Relaxed structures from a DFT study of Cr on Si's site in Si2N2O (Cmc21)

They can include metastable forms and reference structures, such as a clean host or a free molecule. Learned potentials proposed many of the starting structures, and made any amorphous part.

A periodic cell (CrN64O32Si63, net moment 2 μB), relaxed in HSE06:
160
Lattice="-4.4433 -8.2584 -9.7141 4.4433 8.2584 -9.7141 13.33 2.7528 0" pbc="T T T"
N 1.945 -0.677 -17.752
N 6.401 2.073 -17.756
N 11.377 2.077 -17.755
O 8.892 1.138 -17.25
O 13.329 3.9 -17.224
Si 1.573 0.83 -16.992
Si 7.321 0.826 -17.003
Si 10.464 0.823 -17.005
Si 11.755 3.584 -16.998
N 2.487 -2.071 -15.326
N 1.964 0.687 -15.321
N 6.959 0.685 -15.327
N 10.843 0.672 -15.336
N 2.503 3.432 -15.325
N 6.385 3.441 -15.329
N 11.369 3.437 -15.326
O 4.47 1.596 -14.863
O 8.867 4.363 -14.883
O 8.891 -1.151 -14.809
O 0.002 -1.125 -14.81
Si 1.577 -0.82 -14.568
Si 7.32 -0.826 -14.57
Si 10.463 -0.831 -14.569
Si 2.909 1.926 -14.583
Si 6.031 1.928 -14.58
Si 11.752 1.923 -14.578
Si 7.308 4.688 -14.584
Si 10.428 4.688 -14.603
N 2.489 -3.434 -12.899
N 6.393 -3.433 -12.9
N 1.974 -0.679 -12.9
N 6.936 -0.677 -12.9
N 10.83 -0.694 -12.894
N 11.377 2.034 -12.908
N 2.621 2.07 -12.896
N 6.394 2.078 -12.904
N 6.972 4.831 -12.903
N 10.725 4.875 -12.929
N 15.291 7.568 -12.895
O -0.002 -4.367 -12.379
O 4.447 -1.613 -12.377
O 8.886 1.141 -12.373
O 4.478 3.959 -12.367
O 13.477 4.037 -12.442
O 8.858 6.737 -12.338
Cr 11.821 3.649 -12.154
Si -1.575 -4.686 -12.139
Si 1.572 -4.68 -12.141
Si 2.877 -1.934 -12.141
Si 6.021 -1.926 -12.144
Si 1.682 0.843 -12.15
Si 7.312 0.829 -12.144
Si 10.457 0.814 -12.131
Si 2.915 3.594 -12.14
Si 6.042 3.591 -12.145
Si 7.297 6.348 -12.138
Si 10.422 6.373 -12.137
N -1.95 -4.835 -10.467
N 1.95 -4.829 -10.47
N 6.926 -4.827 -10.473
N 2.49 -2.077 -10.472
N 6.395 -2.073 -10.472
N 1.99 0.675 -10.472
N 6.939 0.679 -10.473
N 10.841 0.663 -10.461
N 2.51 3.433 -10.473
N 6.412 3.43 -10.474
N 6.908 6.184 -10.471
N 10.846 6.183 -10.476
N 11.385 8.937 -10.471
N 15.282 8.936 -10.471
N 11.346 3.414 -10.405
O 4.44 -3.895 -9.951
O 0.002 -1.128 -9.962
O 0.003 -6.657 -9.947
O 8.886 -1.153 -9.95
O 4.459 1.617 -9.942
O 8.876 4.393 -9.948
O 4.435 7.123 -9.948
O 13.337 7.107 -9.95
Si -1.571 -6.34 -9.711
Si 1.576 -6.337 -9.713
Si 2.867 -3.582 -9.713
Si 6.013 -3.579 -9.716
Si 1.578 -0.825 -9.719
Si 7.315 -0.828 -9.717
Si 10.459 -0.84 -9.707
Si 2.887 1.93 -9.706
Si 6.032 1.929 -9.713
Si 11.755 1.906 -9.697
Si 7.304 4.687 -9.71
Si 10.447 4.687 -9.699
Si 6.006 7.435 -9.709
Si 11.764 7.428 -9.714
Si 14.911 7.426 -9.717
Si 16.192 10.186 -9.713
N -1.95 -6.189 -8.04
N 2.487 -3.43 -8.043
N 6.395 -3.429 -8.046
N 1.945 -0.676 -8.045
N 6.933 -0.673 -8.048
N 10.833 -0.689 -8.035
N 2.492 2.074 -8.041
N 6.406 2.078 -8.042
N 11.394 2.055 -8.02
N 6.93 4.831 -8.039
N 10.827 4.829 -8.028
N 11.379 7.578 -8.043
N 15.289 7.576 -8.046
O -0.001 -4.365 -7.533
O 4.438 -1.605 -7.533
O 8.891 1.14 -7.524
O 4.446 3.891 -7.523
O 13.325 3.903 -7.524
O 8.883 6.658 -7.518
Si -1.571 -4.682 -7.285
Si 1.572 -4.678 -7.288
Si 2.865 -1.921 -7.289
Si 6.013 -1.918 -7.297
Si 1.568 0.83 -7.287
Si 7.317 0.829 -7.286
Si 10.46 0.818 -7.275
Si 2.873 3.58 -7.283
Si 6.019 3.581 -7.283
Si 11.753 3.578 -7.283
Si 7.31 6.337 -7.282
Si 10.456 6.339 -7.279
N 2.483 -2.063 -5.618
N 6.391 -2.064 -5.629
N 1.946 0.683 -5.615
N 6.941 0.681 -5.615
N 10.829 0.674 -5.603
N 2.497 3.431 -5.611
N 6.394 3.433 -5.612
N 11.372 3.433 -5.612
N 10.836 6.192 -5.609
O 8.887 -1.155 -5.084
O -0.01 -1.142 -5.109
O 4.445 1.605 -5.093
O 8.884 4.368 -5.095
Si 1.56 -0.822 -4.861
Si 7.312 -0.829 -4.859
Si 10.461 -0.837 -4.85
Si 2.872 1.922 -4.856
Si 6.019 1.924 -4.856
Si 11.749 1.925 -4.858
Si 7.31 4.68 -4.857
Si 10.457 4.682 -4.857
N 1.921 -0.682 -3.187
N 6.929 -0.671 -3.188
N 2.493 2.065 -3.184
N 6.399 2.075 -3.185
N 11.381 2.07 -3.184
O 8.892 1.135 -2.671
O 13.324 3.908 -2.659
Si 1.565 0.828 -2.427
Si 7.318 0.83 -2.43
Si 10.465 0.821 -2.429
Si 11.753 3.58 -2.428
N 1.95 0.678 -0.756

A periodic cell (CrN64O32Si63, charge -1, net moment 3 μB), relaxed in HSE06:
160
Lattice="-4.4433 -8.2584 -9.7141 4.4433 8.2584 -9.7141 13.33 2.7528 0" pbc="T T T"
N 1.939 -0.676 -17.755
N 6.412 2.077 -17.756
N 11.378 2.08 -17.758
O 8.902 1.133 -17.257
O 13.332 3.903 -17.218
Si 1.576 0.831 -16.987
Si 7.332 0.825 -17.005
Si 10.475 0.824 -16.999
Si 11.753 3.584 -16.987
N 2.485 -2.073 -15.327
N 2.001 0.686 -15.329
N 6.982 0.691 -15.327
N 10.858 0.668 -15.338
N 2.512 3.429 -15.323
N 11.363 3.432 -15.328
N 6.406 3.452 -15.333
O 4.503 1.606 -14.917
O 8.884 4.385 -14.914
O 8.895 -1.157 -14.815
O 0.013 -1.114 -14.849
Si 1.578 -0.81 -14.572
Si 7.328 -0.822 -14.569
Si 10.468 -0.827 -14.567
Si 2.948 1.926 -14.588
Si 6.054 1.938 -14.589
Si 11.763 1.931 -14.552
Si 7.336 4.7 -14.593
Si 10.451 4.694 -14.576
N 2.487 -3.434 -12.9
N 6.399 -3.432 -12.9
N 1.999 -0.677 -12.914
N 6.939 -0.672 -12.9
N 10.812 -0.711 -12.889
N 11.414 1.992 -12.905
N 2.752 2.064 -12.89
N 6.398 2.085 -12.907
N 7.003 4.837 -12.908
N 10.731 4.894 -12.937
N 15.299 7.558 -12.89
O 13.59 4.107 -12.735
O -0.006 -4.373 -12.378
O 4.454 -1.623 -12.376
O 8.892 1.137 -12.366
O 4.507 4.021 -12.361
O 8.862 6.774 -12.306
Si 1.689 0.878 -12.22
Si 6.061 3.606 -12.15
Si -1.583 -4.689 -12.141
Si 1.569 -4.679 -12.143
Si 2.878 -1.928 -12.148
Si 6.027 -1.924 -12.145
Si 7.322 0.836 -12.144
Si 10.477 0.824 -12.134
Si 2.954 3.599 -12.144
Cr 11.927 3.65 -12.111
Si 10.427 6.345 -12.141
Si 7.312 6.356 -12.137
N -1.951 -4.842 -10.466
N 1.95 -4.825 -10.471
N 6.917 -4.825 -10.476
N 2.481 -2.065 -10.481
N 6.397 -2.071 -10.474
N 1.949 0.696 -10.51
N 6.935 0.68 -10.475
N 10.835 0.65 -10.451
N 2.525 3.441 -10.481
N 6.407 3.428 -10.474
N 6.883 6.183 -10.478
N 10.847 6.175 -10.466
N 11.393 8.937 -10.467
N 15.28 8.937 -10.472
N 11.288 3.389 -10.318
O 4.435 -3.881 -9.955
O -0.019 -1.129 -9.963
O 4.426 7.137 -9.953
O 0.009 -6.656 -9.942
O 8.882 -1.166 -9.942
O 4.448 1.605 -9.937
O 8.853 4.43 -9.935
O 13.34 7.106 -9.945
Si -1.567 -6.343 -9.712
Si 1.584 -6.336 -9.712
Si 2.86 -3.569 -9.72
Si 6.011 -3.575 -9.716
Si 1.553 -0.808 -9.745
Si 7.314 -0.826 -9.717
Si 10.457 -0.844 -9.705
Si 2.87 1.925 -9.726
Si 6.023 1.926 -9.715
Si 11.724 1.913 -9.674
Si 7.287 4.694 -9.709
Si 10.437 4.671 -9.684
Si 5.999 7.437 -9.711
Si 11.76 7.417 -9.715
Si 14.914 7.425 -9.722
Si 16.184 10.191 -9.713
N 2.48 -3.421 -8.052
N 6.397 -3.429 -8.05
N 1.94 -0.665 -8.067
N 6.926 -0.67 -8.053
N 2.477 2.076 -8.056
N 15.295 7.578 -8.052
N -1.946 -6.192 -8.042
N 10.826 -0.702 -8.028
N 11.415 2.024 -7.976
N 6.407 2.078 -8.043
N 6.914 4.837 -8.037
N 10.799 4.827 -7.999
N 11.379 7.577 -8.039
O 0.003 -4.37 -7.53
O 4.436 -1.603 -7.548
O 8.892 1.132 -7.517
O 4.442 3.877 -7.524
O 13.313 3.911 -7.517
O 8.875 6.672 -7.511
Si -1.569 -4.687 -7.283
Si 1.579 -4.674 -7.289
Si 2.86 -1.909 -7.304
Si 6.011 -1.919 -7.298
Si 1.556 0.833 -7.297
Si 7.316 0.826 -7.284
Si 10.461 0.803 -7.26
Si 2.867 3.575 -7.289
Si 6.017 3.579 -7.282
Si 11.739 3.572 -7.282
Si 7.304 6.341 -7.281
Si 10.448 6.341 -7.271
N 2.483 -2.056 -5.63
N 6.398 -2.059 -5.642
N 1.945 0.683 -5.624
N 6.942 0.68 -5.613
N 10.825 0.665 -5.587
N 2.494 3.427 -5.617
N 6.394 3.431 -5.612
N 11.371 3.434 -5.602
N 10.83 6.202 -5.599
O 8.888 -1.152 -5.082
O -0.011 -1.142 -5.108
O 4.446 1.604 -5.094
O 8.883 4.369 -5.088
Si 1.56 -0.822 -4.867
Si 7.31 -0.837 -4.852
Si 2.87 1.92 -4.861
Si 6.021 1.92 -4.855
Si 11.747 1.922 -4.857
Si 7.308 4.683 -4.858
Si 10.458 4.685 -4.856
Si 10.461 -0.849 -4.842
N 1.923 -0.683 -3.193
N 6.924 -0.666 -3.185
N 2.495 2.059 -3.188
N 6.401 2.077 -3.184
N 11.383 2.066 -3.182
O 8.894 1.133 -2.672
O 13.325 3.903 -2.654
Si 1.568 0.824 -2.43
Si 7.317 0.825 -2.429
Si 10.466 0.814 -2.431
Si 11.752 3.577 -2.429
N 1.955 0.676 -0.76

A periodic cell (CrN64O32Si63, charge -2, net moment 4 μB), relaxed in HSE06:
160
Lattice="-4.4433 -8.2584 -9.7141 4.4433 8.2584 -9.7141 13.33 2.7528 0" pbc="T T T"
N 1.932 -0.679 -17.755
N 6.421 2.085 -17.755
N 11.378 2.081 -17.758
O 8.909 1.132 -17.264
O 13.331 3.902 -17.203
Si 1.576 0.828 -16.981
Si 7.34 0.829 -17.006
Si 10.483 0.82 -16.997
Si 11.749 3.581 -16.966
N 2.487 -2.074 -15.326
N 2.035 0.682 -15.337
N 6.997 0.7 -15.326
N 10.869 0.654 -15.345
N 2.517 3.425 -15.319
N 11.346 3.426 -15.318
N 6.404 3.464 -15.331
O 8.881 4.391 -14.979
O 0.025 -1.096 -14.911
O 4.522 1.611 -14.937
O 8.893 -1.163 -14.836
Si 1.575 -0.802 -14.575
Si 7.333 -0.818 -14.572
Si 10.467 -0.833 -14.568
Si 2.969 1.923 -14.584
Si 6.067 1.947 -14.59
Si 7.352 4.708 -14.601
Si 10.439 4.701 -14.552
Si 11.775 1.924 -14.536
N 2.486 -3.433 -12.899
N 6.402 -3.43 -12.904
N 10.774 -0.759 -12.883
N 2.003 -0.678 -12.92
N 6.947 -0.668 -12.902
N 11.498 1.894 -12.91
N 2.829 2.053 -12.88
N 6.415 2.093 -12.91
O 13.671 4.18 -12.879
N 7.033 4.846 -12.91
N 10.628 4.933 -12.938
N 15.314 7.552 -12.888
O -0.012 -4.382 -12.381
O 4.459 -1.625 -12.383
O 8.913 1.133 -12.366
O 4.53 4.047 -12.356
Si 1.685 0.896 -12.252
Si 2.879 -1.922 -12.154
Si 6.082 3.616 -12.153
O 8.839 6.868 -12.248
Si -1.591 -4.703 -12.143
Si 1.565 -4.676 -12.144
Si 6.032 -1.92 -12.15
Si 7.346 0.841 -12.147
Si 10.512 0.813 -12.146
Si 2.981 3.595 -12.147
Cr 12.034 3.651 -12.064
Si 7.314 6.37 -12.13
Si 10.398 6.353 -12.143
N -1.951 -4.851 -10.465
N 1.946 -4.818 -10.472
N 6.909 -4.826 -10.482
N 2.491 -2.057 -10.485
N 6.398 -2.071 -10.478
N 1.931 0.702 -10.525
N 6.941 0.681 -10.48
N 2.534 3.442 -10.485
N 6.413 3.425 -10.475
N 6.862 6.174 -10.478
N 10.823 6.198 -10.453
N 15.282 8.937 -10.475
N 11.405 8.95 -10.463
N 10.841 0.644 -10.449
N 11.31 3.401 -10.25
O 4.434 -3.879 -9.952
O 4.42 7.146 -9.955
O 0.014 -6.657 -9.935
O -0.011 -1.179 -9.91
O 8.885 -1.173 -9.94
O 4.447 1.599 -9.935
O 8.852 4.441 -9.929
O 13.339 7.108 -9.942
Si 1.547 -0.805 -9.752
Si -1.565 -6.348 -9.71
Si 1.589 -6.331 -9.711
Si 2.858 -3.56 -9.722
Si 6.012 -3.574 -9.716
Si 7.318 -0.826 -9.721
Si 10.461 -0.843 -9.708
Si 2.864 1.92 -9.736
Si 6.024 1.923 -9.719
Si 11.731 1.918 -9.674
Si 7.29 4.694 -9.707
Si 10.444 4.677 -9.685
Si 5.994 7.434 -9.709
Si 11.754 7.419 -9.716
Si 14.915 7.422 -9.727
Si 16.178 10.194 -9.711
N 2.475 -3.413 -8.055
N 6.405 -3.431 -8.055
N 1.956 -0.655 -8.074
N 6.923 -0.669 -8.061
N 2.472 2.076 -8.063
N 15.3 7.576 -8.058
N -1.947 -6.198 -8.043
N 10.822 -0.712 -8.024
N 11.42 2.009 -7.961
N 6.409 2.076 -8.046
N 6.914 4.836 -8.034
N 10.785 4.836 -7.985
N 11.379 7.584 -8.035
O 4.441 -1.607 -7.553
O 0.002 -4.375 -7.531
O 8.891 1.124 -7.514
O 4.443 3.87 -7.523
O 13.309 3.909 -7.513
O 8.87 6.687 -7.507
Si -1.571 -4.693 -7.282
Si 1.579 -4.668 -7.288
Si 2.865 -1.902 -7.307
Si 6.019 -1.925 -7.298
Si 1.552 0.835 -7.301
Si 7.316 0.821 -7.283
Si 10.463 0.796 -7.257
Si 2.865 3.572 -7.292
Si 6.018 3.576 -7.282
Si 11.729 3.569 -7.295
Si 7.301 6.342 -7.278
Si 10.443 6.348 -7.269
N 6.412 -2.062 -5.654
N 2.482 -2.048 -5.634
N 1.943 0.682 -5.627
N 6.943 0.677 -5.613
N 10.82 0.659 -5.581
N 2.494 3.417 -5.62
N 6.396 3.429 -5.612
N 11.368 3.436 -5.605
N 10.82 6.213 -5.593
O -0.017 -1.142 -5.121
O 8.889 -1.148 -5.074
O 4.45 1.602 -5.096
O 8.882 4.368 -5.084
Si 1.553 -0.823 -4.871
Si 2.872 1.914 -4.863
Si 6.026 1.917 -4.854
Si 11.741 1.923 -4.865
Si 7.306 4.685 -4.857
Si 10.458 4.689 -4.86
Si 10.462 -0.857 -4.836
Si 7.307 -0.846 -4.844
N 1.897 -0.693 -3.194
N 6.918 -0.655 -3.182
N 2.506 2.038 -3.188
N 6.407 2.082 -3.184
N 11.386 2.066 -3.185
O 8.902 1.131 -2.675
O 13.324 3.911 -2.647
Si 1.566 0.816 -2.43
Si 7.321 0.826 -2.43
Si 10.473 0.809 -2.434
Si 11.751 3.577 -2.432
N 1.958 0.669 -0.76

A periodic cell (CrN64O32Si63, net moment 2 μB), relaxed in DD-r2SCAN (31.1% exact exchange):
160
Lattice="-4.4162 -8.2106 -9.6588 4.4162 8.2106 -9.6588 13.2486 2.7369 0" pbc="T T T"
N 6.356 2.059 -17.653
N 11.312 2.062 -17.652
N 1.927 -0.676 -17.648
O 8.837 1.133 -17.156
O 13.247 3.88 -17.129
Si 1.562 0.825 -16.894
Si 7.276 0.822 -16.905
Si 10.398 0.818 -16.908
Si 11.683 3.564 -16.901
N 2.477 -2.058 -15.236
N 1.947 0.684 -15.232
N 6.922 0.682 -15.238
N 10.771 0.669 -15.246
N 2.493 3.413 -15.236
N 6.34 3.423 -15.239
N 11.304 3.418 -15.235
O 4.442 1.584 -14.782
O 8.812 4.336 -14.804
O 0.003 -1.122 -14.733
O 8.836 -1.149 -14.728
Si 1.566 -0.816 -14.486
Si 7.276 -0.823 -14.487
Si 10.397 -0.829 -14.486
Si 2.892 1.913 -14.499
Si 5.993 1.915 -14.497
Si 11.682 1.909 -14.496
Si 7.263 4.66 -14.501
Si 10.361 4.659 -14.52
N 10.649 4.845 -12.853
N 2.478 -3.417 -12.823
N 6.347 -3.416 -12.824
N 1.953 -0.677 -12.825
N 6.898 -0.676 -12.825
N 10.757 -0.693 -12.818
N 11.317 2.016 -12.834
N 2.612 2.055 -12.82
N 6.349 2.063 -12.829
N 6.935 4.801 -12.827
N 15.192 7.521 -12.819
O 13.394 4.02 -12.38
O -0.003 -4.34 -12.312
O 4.419 -1.601 -12.311
O 8.832 1.137 -12.306
O 4.451 3.939 -12.3
O 8.802 6.703 -12.27
Si -1.565 -4.66 -12.07
Si 1.56 -4.653 -12.072
Si 2.858 -1.921 -12.072
Si 5.982 -1.914 -12.074
Si 1.667 0.84 -12.082
Si 7.268 0.825 -12.074
Si 10.391 0.808 -12.062
Si 2.898 3.573 -12.07
Si 6.004 3.571 -12.075
Cr 11.745 3.627 -12.085
Si 7.252 6.312 -12.068
Si 10.355 6.338 -12.067
N -1.933 -4.806 -10.405
N 1.932 -4.799 -10.408
N 6.888 -4.797 -10.411
N 2.479 -2.063 -10.411
N 6.349 -2.059 -10.41
N 1.969 0.674 -10.411
N 6.901 0.677 -10.412
N 10.769 0.661 -10.399
N 2.5 3.414 -10.412
N 6.366 3.412 -10.412
N 6.87 6.15 -10.409
N 10.774 6.149 -10.414
N 11.32 8.886 -10.41
N 15.182 8.885 -10.409
N 11.284 3.397 -10.341
O 0.002 -6.622 -9.893
O 4.412 -3.875 -9.897
O 8.831 -1.15 -9.896
O 0.001 -1.127 -9.907
O 4.43 1.603 -9.888
O 8.821 4.364 -9.894
O 4.406 7.079 -9.894
O 13.255 7.062 -9.896
Si -1.561 -6.306 -9.656
Si 1.565 -6.302 -9.657
Si 2.849 -3.562 -9.657
Si 5.975 -3.56 -9.66
Si 1.566 -0.821 -9.664
Si 7.27 -0.824 -9.662
Si 10.393 -0.837 -9.651
Si 2.869 1.917 -9.651
Si 5.993 1.916 -9.657
Si 7.259 4.659 -9.655
Si 5.967 7.39 -9.653
Si 11.693 7.384 -9.658
Si 14.818 7.381 -9.662
Si 16.093 10.126 -9.657
Si 11.683 1.893 -9.64
Si 10.381 4.66 -9.642
N -1.934 -6.156 -7.992
N 2.476 -3.412 -7.995
N 6.349 -3.412 -7.997
N 1.927 -0.675 -7.998
N 6.895 -0.672 -8.001
N 10.761 -0.688 -7.987
N 11.328 2.04 -7.972
N 2.481 2.059 -7.993
N 6.361 2.064 -7.994
N 6.892 4.801 -7.991
N 10.754 4.798 -7.979
N 11.314 7.531 -7.995
N 15.189 7.53 -7.998
O -0.002 -4.338 -7.493
O 4.41 -1.594 -7.493
O 8.835 1.135 -7.485
O 4.418 3.87 -7.484
O 13.242 3.882 -7.484
O 8.828 6.621 -7.479
Si 5.974 -1.906 -7.255
Si -1.562 -4.655 -7.243
Si 1.56 -4.651 -7.246
Si 2.847 -1.909 -7.248
Si 1.556 0.826 -7.245
Si 7.273 0.824 -7.244
Si 10.394 0.813 -7.233
Si 2.855 3.559 -7.241
Si 5.98 3.561 -7.241
Si 11.68 3.557 -7.241
Si 7.265 6.301 -7.24
Si 10.39 6.302 -7.236
N 6.346 -2.051 -5.595
N 2.472 -2.05 -5.584
N 1.928 0.68 -5.581
N 6.903 0.678 -5.581
N 10.756 0.671 -5.569
N 2.487 3.412 -5.577
N 6.348 3.414 -5.578
N 11.307 3.414 -5.577
N 10.763 6.158 -5.574
O 8.832 -1.151 -5.058
O -0.011 -1.138 -5.084
O 4.417 1.592 -5.067
O 8.828 4.339 -5.069
Si 1.548 -0.819 -4.833
Si 7.268 -0.826 -4.831
Si 10.396 -0.834 -4.822
Si 2.854 1.909 -4.828
Si 5.98 1.911 -4.828
Si 11.677 1.912 -4.829
Si 7.265 4.651 -4.828
Si 10.391 4.653 -4.828
N 1.902 -0.681 -3.167
N 6.89 -0.67 -3.168
N 2.483 2.05 -3.164
N 6.354 2.06 -3.165
N 11.316 2.056 -3.163
O 8.837 1.13 -2.659
O 13.241 3.888 -2.647
Si 1.553 0.823 -2.412
Si 7.274 0.825 -2.415
Si 10.4 0.816 -2.415
Si 11.68 3.559 -2.414
N 1.931 0.675 -0.75

A periodic cell (CrN64O32Si63, charge -1, net moment 3 μB), relaxed in DD-r2SCAN (31.1% exact exchange):
160
Lattice="-4.4162 -8.2106 -9.6588 4.4162 8.2106 -9.6588 13.2486 2.7369 0" pbc="T T T"
N 1.918 -0.676 -17.65
N 6.367 2.061 -17.651
N 11.311 2.064 -17.653
O 8.847 1.127 -17.161
O 13.248 3.882 -17.119
Si 1.564 0.826 -16.888
Si 7.287 0.819 -16.907
Si 10.409 0.818 -16.9
Si 11.68 3.563 -16.886
N 2.474 -2.062 -15.237
N 1.985 0.682 -15.239
N 6.945 0.688 -15.236
N 10.785 0.664 -15.247
N 2.501 3.409 -15.232
N 6.358 3.433 -15.242
N 11.296 3.413 -15.235
O 0.013 -1.11 -14.771
O 4.476 1.592 -14.837
O 8.826 4.355 -14.838
O 8.839 -1.155 -14.733
Si 1.567 -0.808 -14.488
Si 7.283 -0.82 -14.484
Si 10.401 -0.825 -14.482
Si 2.932 1.912 -14.504
Si 6.016 1.924 -14.504
Si 11.692 1.916 -14.468
Si 7.289 4.671 -14.509
Si 10.379 4.663 -14.49
N 10.642 4.86 -12.857
N 2.476 -3.42 -12.823
N 6.353 -3.415 -12.823
N 1.982 -0.678 -12.838
N 6.902 -0.672 -12.823
N 10.739 -0.71 -12.812
N 2.747 2.048 -12.814
N 11.354 1.977 -12.83
N 6.353 2.07 -12.831
N 6.966 4.807 -12.832
N 15.2 7.509 -12.813
O 13.516 4.085 -12.672
O -0.008 -4.348 -12.31
O 4.426 -1.613 -12.306
O 8.838 1.133 -12.298
O 4.48 4.001 -12.293
Si 1.683 0.872 -12.152
O 8.802 6.744 -12.232
Si -1.574 -4.662 -12.07
Si 1.557 -4.654 -12.072
Si 2.86 -1.919 -12.078
Si 5.989 -1.913 -12.073
Si 7.279 0.83 -12.073
Si 10.414 0.822 -12.064
Si 2.939 3.577 -12.074
Si 6.023 3.585 -12.08
Si 7.263 6.32 -12.065
Si 10.355 6.309 -12.07
Cr 11.857 3.638 -12.032
N -1.936 -4.813 -10.404
N 1.931 -4.798 -10.408
N 6.876 -4.797 -10.413
N 2.468 -2.053 -10.419
N 6.351 -2.059 -10.411
N 10.763 0.647 -10.389
N 1.931 0.693 -10.449
N 6.898 0.676 -10.412
N 2.514 3.421 -10.418
N 6.36 3.408 -10.412
N 6.84 6.147 -10.415
N 10.774 6.139 -10.403
N 11.327 8.885 -10.404
N 15.179 8.885 -10.409
N 11.22 3.372 -10.248
O 0.007 -6.623 -9.887
O 4.405 -3.862 -9.899
O 8.827 -1.164 -9.887
O -0.022 -1.122 -9.909
O 4.42 1.589 -9.881
O 8.795 4.403 -9.878
O 4.396 7.093 -9.898
O 13.257 7.058 -9.889
Si -1.558 -6.309 -9.655
Si 1.572 -6.303 -9.655
Si 2.84 -3.551 -9.663
Si 5.971 -3.556 -9.658
Si 1.54 -0.805 -9.689
Si 7.269 -0.824 -9.66
Si 2.852 1.912 -9.669
Si 5.984 1.912 -9.658
Si 7.238 4.665 -9.651
Si 5.957 7.392 -9.653
Si 11.688 7.371 -9.657
Si 14.821 7.379 -9.665
Si 16.083 10.13 -9.655
Si 10.39 -0.841 -9.649
Si 11.65 1.899 -9.615
Si 10.366 4.644 -9.623
N -1.931 -6.161 -7.994
N 2.467 -3.404 -8.003
N 6.351 -3.413 -8
N 1.921 -0.665 -8.019
N 6.887 -0.671 -8.003
N 10.753 -0.702 -7.979
N 2.463 2.06 -8.007
N 6.361 2.062 -7.994
N 6.874 4.805 -7.987
N 11.313 7.529 -7.989
N 15.195 7.531 -8.003
N 11.347 2.009 -7.926
N 10.723 4.796 -7.947
O 0.001 -4.345 -7.49
O 4.406 -1.593 -7.506
O 8.835 1.125 -7.475
O 4.413 3.853 -7.483
O 13.228 3.889 -7.476
O 8.818 6.636 -7.47
Si 2.841 -1.898 -7.261
Si 5.971 -1.91 -7.253
Si 1.542 0.828 -7.254
Si -1.561 -4.662 -7.241
Si 1.566 -4.648 -7.246
Si 7.27 0.82 -7.24
Si 10.394 0.797 -7.216
Si 2.848 3.553 -7.246
Si 5.977 3.556 -7.238
Si 11.665 3.551 -7.238
Si 7.257 6.303 -7.238
Si 10.38 6.305 -7.226
N 2.47 -2.042 -5.595
N 6.35 -2.048 -5.605
N 1.924 0.68 -5.589
N 6.903 0.675 -5.577
N 10.75 0.66 -5.551
N 2.483 3.407 -5.581
N 6.348 3.41 -5.576
N 11.304 3.414 -5.566
N 10.756 6.167 -5.562
O 8.832 -1.151 -5.054
O -0.014 -1.14 -5.082
O 4.416 1.59 -5.066
O 8.827 4.339 -5.061
Si 1.546 -0.82 -4.838
Si 7.264 -0.836 -4.822
Si 10.395 -0.849 -4.812
Si 2.851 1.906 -4.831
Si 5.981 1.905 -4.825
Si 11.673 1.908 -4.827
Si 7.262 4.652 -4.828
Si 10.391 4.656 -4.826
N 1.901 -0.683 -3.172
N 6.884 -0.669 -3.163
N 2.483 2.043 -3.166
N 11.316 2.05 -3.16
N 6.355 2.059 -3.162
O 8.838 1.123 -2.659
O 13.24 3.882 -2.64
Si 1.555 0.819 -2.415
Si 7.271 0.817 -2.414
Si 10.4 0.806 -2.415
Si 11.678 3.555 -2.413
N 1.935 0.672 -0.752
